Relaxed structures: I4/mmm WSi2(001) on I4/mmm ZrAl3(001)

8 cells of WSi2(001) on 5 of ZrAl3(001), with [1-10] along [2-10]; the film is strained by −1.4% and −1.4% in the plane and +0.7% along its normal. The learned potential PET-MAD placed the film on the substrate, for up to three pairs of terminations. DFT then relaxed up to 6 Å on each side of the interface, with the rest of the substrate held and the rest of the film rigid, and the same atoms of each slab alone.

The interface (60 Al, 48 Si, 24 W and 20 Zr atoms), relaxed in r2SCAN+rVV10:
152
Lattice="3.994 7.988 0 -7.988 3.994 0 0 0 40.96" pbc="T T F"
Al -0.006 1.996 6.799
Al -5.994 3.993 6.8
Al -2 3.993 6.8
Al 1.994 3.993 6.8
Al -4 5.99 6.799
Al -0.006 5.99 6.799
Al -2 7.987 6.8
Al 1.994 7.987 6.8
Al -4 9.984 6.799
Al -0.006 9.984 6.799
Al -3.999 3.994 8.904
Al -0.005 3.994 8.904
Al -3.999 7.988 8.904
Al -0.005 7.988 8.904
Al 3.989 7.988 8.904
Zr -2.001 1.996 8.999
Zr -5.995 5.99 8.999
Zr -2.001 5.99 8.999
Zr 1.993 5.99 8.999
Zr -2.001 9.984 8.999
Al -0.003 1.997 11.034
Al -5.995 3.994 11.033
Al -2.001 3.994 11.033
Al 1.994 3.994 11.033
Al -3.998 5.99 11.034
Al -0.003 5.991 11.034
Al -2.001 7.988 11.033
Al 1.994 7.988 11.033
Al -3.998 9.985 11.034
Al -0.004 9.985 11.034
Zr -1.997 1.997 13.052
Zr -5.991 5.991 13.052
Zr -1.997 5.991 13.052
Zr 1.997 5.991 13.052
Zr -1.997 9.985 13.052
Al 0 0 13.164
Al -3.994 3.994 13.164
Al 0 3.994 13.164
Al -3.994 7.988 13.164
Al 0 7.988 13.164
Al -3.994 1.997 15.305
Al 0 1.997 15.305
Al -5.991 3.994 15.305
Al -1.997 3.994 15.305
Al 1.997 3.994 15.305
Al -3.994 5.991 15.305
Al 0 5.991 15.305
Al -1.997 7.988 15.305
Al 1.997 7.988 15.305
Al -3.994 9.985 15.305
Al -1.995 1.997 17.434
Al -5.992 5.992 17.434
Al -1.996 5.993 17.434
Al -1.997 9.984 17.434
Zr -3.993 3.995 17.489
Al 1.998 5.992 17.456
Zr 0.005 3.996 17.568
Zr -3.994 7.993 17.567
Zr 0.001 7.985 17.568
Zr 3.991 7.988 17.568
Al -3.983 2.043 19.568
Al 0.001 1.998 19.579
Al -5.945 3.985 19.567
Al -2.04 4.005 19.567
Al 1.985 4.052 19.634
Al -4.003 5.948 19.567
Al 0.058 6.005 19.634
Al 2.011 7.933 19.634
Al -1.996 7.989 19.579
Al -4.05 9.973 19.634
Al -1.992 1.935 21.487
Al -1.932 5.996 21.485
Al -5.993 6.056 21.483
Al -2.06 9.983 21.486
Zr -0.129 3.949 21.733
Zr -7.856 4.042 21.732
Zr -3.947 7.859 21.734
Zr -0.046 8.12 21.732
Zr -3.993 3.996 21.802
Al 1.999 5.994 21.85
Si -2.078 3.022 23.745
Si -5.904 4.977 23.745
Si -3.015 5.912 23.745
Si -0.975 10.072 23.745
Si 1.392 4.105 23.754
Si 0.11 6.605 23.755
Si 2.61 7.887 23.756
Si -4.097 9.381 23.754
W 0.003 2.002 24.961
W -1.994 7.993 24.961
W -3.992 3.999 25.069
W -0.989 4.924 25.13
W -4.916 7.001 25.13
W 0.928 8.985 25.13
W -3 11.062 25.13
W 2 5.996 25.281
Si -2.008 2.939 26.374
Si 1.001 3.944 26.38
Si -5.975 5.059 26.374
Si -2.931 5.982 26.374
Si -0.052 6.994 26.381
Si 2.998 8.047 26.381
Si -3.936 8.991 26.381
Si -1.057 10.003 26.374
Si 0.003 2.002 27.693
Si -3.991 3.998 27.705
Si -0.986 4.981 27.701
Si 2 5.996 27.742
Si -4.974 7.004 27.701
Si -1.994 7.992 27.693
Si 0.985 8.981 27.701
Si -3.003 11.004 27.701
W -1.994 3 29.022
W 1.001 3.999 29.022
W -5.988 4.997 29.022
W -2.993 5.996 29.022
W 0.003 6.994 29.022
W 2.998 7.992 29.022
W -3.991 8.991 29.022
W -0.996 9.989 29.022
Si 0.003 2 30.325
Si -3.991 3.997 30.325
Si -0.996 4.995 30.325
Si 2 5.994 30.325
Si -4.99 6.992 30.325
Si -1.994 7.991 30.325
Si 1.001 8.989 30.325
Si -2.993 10.986 30.325
Si -1.992 2.998 31.639
Si 1.003 3.996 31.639
Si -5.986 4.995 31.639
Si -2.991 5.993 31.639
Si 0.005 6.992 31.639
Si 3 7.99 31.639
Si -3.989 8.989 31.639
Si -0.994 9.987 31.639
W 0.004 2.001 32.887
W -3.99 3.998 32.887
W -0.995 4.996 32.887
W 2.001 5.995 32.887
W -4.989 6.993 32.887
W -1.993 7.992 32.887
W 1.002 8.99 32.887
W -2.992 10.987 32.887
Si -1.99 2.999 34.204
Si 1.005 3.997 34.204
Si -5.984 4.996 34.204
Si -2.989 5.994 34.204
Si 0.007 6.993 34.204
Si 3.002 7.991 34.204
Si -3.987 8.99 34.204
Si -0.992 9.988 34.204

The strained slab of I4/mmm WSi2(001) alone (48 Si and 24 W atoms), relaxed in r2SCAN+rVV10:
72
Lattice="3.994 7.988 0 -7.988 3.994 0 0 0 24" pbc="T T F"
Si -1.992 3.003 6.829
Si 1.003 4.001 6.829
Si -5.986 5 6.829
Si -2.991 5.998 6.829
Si 0.005 6.997 6.83
Si 3 7.995 6.83
Si -3.989 8.994 6.83
Si -0.994 9.992 6.829
W 0.005 2.004 8.111
W -3.989 4.001 8.111
W -0.994 5 8.111
W 2.002 5.998 8.111
W -4.988 6.997 8.111
W -1.992 7.995 8.111
W 1.003 8.994 8.111
W -2.991 10.991 8.111
Si -1.992 3.003 9.375
Si 1.003 4.001 9.375
Si -5.986 5 9.374
Si -2.991 5.998 9.374
Si 0.005 6.997 9.375
Si 3 7.995 9.375
Si -3.989 8.994 9.375
Si -0.994 9.992 9.375
Si 0.004 2.005 10.676
Si -3.99 4.002 10.676
Si -0.995 5 10.676
Si 2.001 5.999 10.676
Si -4.989 6.997 10.676
Si -1.993 7.996 10.676
Si 1.003 8.995 10.676
Si -2.992 10.992 10.676
W -1.993 3.004 12
W 1.003 4.002 12
W -5.987 5.001 12
W -2.992 5.999 12
W 0.004 6.998 12
W 3 7.996 12
W -3.99 8.995 12
W -0.995 9.993 12
Si 0.004 2.004 13.302
Si -3.99 4.001 13.302
Si -0.994 4.999 13.302
Si 2.001 5.998 13.302
Si -4.988 6.996 13.302
Si -1.993 7.995 13.302
Si 1.003 8.993 13.302
Si -2.991 10.99 13.302
Si -1.991 3.002 14.617
Si 1.004 4 14.617
Si -5.985 4.998 14.617
Si -2.99 5.997 14.617
Si 0.006 6.996 14.617
Si 3.001 7.994 14.617
Si -3.988 8.992 14.617
Si -0.993 9.991 14.617
W 0.005 2.004 15.864
W -3.989 4.001 15.864
W -0.993 5 15.864
W 2.002 5.998 15.864
W -4.987 6.997 15.864
W -1.992 7.995 15.864
W 1.004 8.994 15.864
W -2.99 10.991 15.864
Si -1.989 3.002 17.181
Si 1.007 4.001 17.181
Si -5.983 4.999 17.181
Si -2.987 5.998 17.181
Si 0.008 6.996 17.181
Si 3.004 7.995 17.181
Si -3.986 8.993 17.181
Si -0.99 9.992 17.181

The interface (60 Al, 48 Si, 24 W and 20 Zr atoms), relaxed in r2SCAN+rVV10:
152
Lattice="3.994 7.988 0 -7.988 3.994 0 0 0 40.96" pbc="T T F"
Al -2 1.998 6.779
Al -5.994 5.992 6.779
Al -2 5.992 6.779
Al 1.994 5.992 6.779
Al -2 9.986 6.779
Zr -3.996 3.992 6.951
Zr -0.002 3.992 6.951
Zr -3.996 7.986 6.951
Zr -0.002 7.986 6.951
Zr 3.993 7.986 6.951
Al -3.994 1.996 8.906
Al 0 1.996 8.906
Al -5.99 3.995 8.906
Al -1.996 3.995 8.906
Al -3.994 5.99 8.906
Al 0 5.99 8.906
Al -5.99 7.989 8.906
Al -1.996 7.989 8.906
Al 1.998 7.989 8.906
Al -3.994 9.984 8.906
Zr -7.984 3.992 10.922
Zr -3.99 3.992 10.922
Zr 0.004 3.992 10.922
Zr -3.99 7.986 10.922
Zr 0.004 7.986 10.922
Al -1.994 1.995 11.091
Al -5.988 5.989 11.091
Al -1.994 5.989 11.091
Al 2 5.989 11.091
Al -1.994 9.983 11.091
Al -3.994 1.997 13.181
Al 0 1.997 13.181
Al -5.991 3.994 13.181
Al -1.997 3.994 13.181
Al 1.997 3.994 13.181
Al -3.994 5.991 13.181
Al 0 5.991 13.181
Al -1.997 7.988 13.181
Al 1.997 7.988 13.181
Al -3.994 9.985 13.181
Al 0 0 15.322
Al -3.994 3.994 15.322
Al 0 3.994 15.322
Al -3.994 7.988 15.322
Al 0 7.988 15.322
Zr -1.997 1.997 15.435
Zr -5.991 5.991 15.435
Zr -1.997 5.991 15.435
Zr 1.997 5.991 15.435
Zr -1.997 9.985 15.435
Al -3.987 2.002 17.453
Al -0.006 1.994 17.46
Al -5.996 4.001 17.453
Al -1.999 3.999 17.46
Al -3.993 5.991 17.456
Al 0.006 5.992 17.46
Al -5.989 7.982 17.459
Al -1.991 7.981 17.453
Al 1.997 7.988 17.456
Al -4.001 9.98 17.453
Zr -2.013 1.992 19.505
Zr -5.987 5.973 19.502
Zr -2 6.008 19.505
Zr 2.017 5.994 19.502
Zr -1.997 9.984 19.49
Al -3.995 4.019 19.577
Al 0 3.993 19.593
Al -3.991 7.962 19.577
Al 0.026 7.989 19.577
Al 3.969 7.986 19.577
Al 0.049 2.015 21.616
Al -4.009 2.065 21.593
Al -1.975 3.948 21.616
Al -6.058 3.977 21.592
Al 1.979 4.036 21.604
Al -0.039 5.97 21.604
Al -1.925 8.002 21.601
Al -3.977 9.915 21.6
Al -3.997 5.993 21.937
Al 1.995 7.989 21.936
Si -3.089 8.062 23.747
Si -3.948 11.078 23.747
Si -0.983 2.032 23.808
Si -4.928 3.947 23.751
Si -1.994 4.977 23.809
Si 0.953 5.99 23.809
Si -6.024 7.035 23.809
Si -0.075 8.923 23.751
W -4.008 6.005 25.003
W 1.984 8.003 25.003
W -2.999 2.978 25.116
W -6.972 5.019 25.115
W -1.046 6.994 25.116
W -5.018 9.033 25.115
W -0.014 4.01 25.206
W -2.012 10 25.167
Si -0.993 1.988 26.391
Si -4.992 4.011 26.378
Si -2.037 4.988 26.391
Si 0.965 6.032 26.391
Si -5.981 7.024 26.391
Si -3.025 8.001 26.378
Si -0.013 8.987 26.378
Si -4.011 11.014 26.378
Si -3.01 3.003 27.697
Si -0.015 4.009 27.706
Si -6.997 5.007 27.697
Si -4.009 6.006 27.698
Si -1.021 7.004 27.697
Si 1.982 8.003 27.698
Si -5.007 9.009 27.697
Si -2.012 10 27.697
W -1.013 2.012 29.017
W -5.007 4.009 29.017
W -2.012 5.007 29.017
W 0.984 6.006 29.017
W -6.006 7.004 29.017
W -3.01 8.003 29.017
W -0.015 9.001 29.017
W -4.009 10.998 29.017
Si -3.01 3.009 30.32
Si -0.015 4.007 30.32
Si -7.004 5.006 30.32
Si -4.009 6.004 30.32
Si -1.013 7.003 30.32
Si 1.982 8.001 30.32
Si -5.007 9 30.32
Si -2.012 9.998 30.32
Si -1.011 2.01 31.634
Si -5.005 4.007 31.634
Si -2.01 5.005 31.634
Si 0.986 6.004 31.634
Si -6.004 7.002 31.634
Si -3.008 8.001 31.634
Si -0.013 8.999 31.634
Si -4.007 10.996 31.634
W -3.009 3.009 32.882
W -0.014 4.008 32.882
W -7.003 5.006 32.882
W -4.008 6.005 32.882
W -1.012 7.003 32.882
W 1.983 8.002 32.882
W -5.006 9 32.882
W -2.011 9.999 32.882
Si -1.009 2.011 34.199
Si -5.003 4.008 34.199
Si -2.008 5.006 34.199
Si 0.988 6.005 34.199
Si -6.002 7.003 34.199
Si -3.006 8.002 34.199
Si -0.011 9 34.199
Si -4.005 10.997 34.199
